Relaxed structures: P-3m1 SnS2(0001) on P63/mmc MoSe2(0001)

3 cells of SnS2(0001) on 4 of MoSe2(0001), with [01-10] along [11-20]; the film is strained by +4.3% and +4.3% in the plane and −3.9% along its normal. The learned potential PET-MAD placed the film on the substrate, for up to three pairs of terminations. DFT then relaxed up to 6 Å on each side of the interface, with the rest of the substrate held and the rest of the film rigid, and the same atoms of each slab alone.

The slab of P63/mmc MoSe2(0001) alone (16 Mo and 32 Se atoms), relaxed in r2SCAN+rVV10:
48
Lattice="6.6199 0 0 -3.31 5.733 0 0 0 38.4" pbc="T T F"
Se 1.66 0.955 7.663
Se 4.97 0.955 7.663
Se 0.005 3.822 7.663
Se 3.315 3.822 7.663
Mo 0.003 1.91 9.318
Mo 3.313 1.91 9.318
Mo -1.652 4.777 9.318
Mo 1.658 4.777 9.318
Se 1.657 0.954 10.967
Se 4.967 0.954 10.967
Se 0.002 3.821 10.967
Se 3.312 3.821 10.967
Se 0 1.911 14.252
Se 3.31 1.911 14.252
Se -1.655 4.777 14.252
Se 1.655 4.777 14.252
Mo 1.655 0.956 15.911
Mo 4.965 0.956 15.911
Mo 0 3.822 15.911
Mo 3.31 3.822 15.911
Se 0 1.911 17.57
Se 3.31 1.911 17.57
Se -1.655 4.777 17.57
Se 1.655 4.777 17.57
Se 1.655 0.956 20.814
Se 4.965 0.956 20.814
Se 0 3.822 20.814
Se 3.31 3.822 20.814
Mo 0 1.911 22.474
Mo 3.31 1.911 22.474
Mo -1.655 4.777 22.474
Mo 1.655 4.777 22.474
Se 1.655 0.956 24.133
Se 4.965 0.956 24.133
Se 0 3.822 24.133
Se 3.31 3.822 24.133
Se -0.011 1.904 27.404
Se 3.299 1.904 27.404
Se -1.666 4.771 27.404
Se 1.644 4.771 27.404
Mo 1.644 0.949 29.061
Mo 4.954 0.949 29.061
Mo -0.011 3.816 29.061
Mo 3.299 3.816 29.061
Se -0.011 1.904 30.717
Se 3.299 1.904 30.717
Se -1.666 4.771 30.717
Se 1.644 4.771 30.717
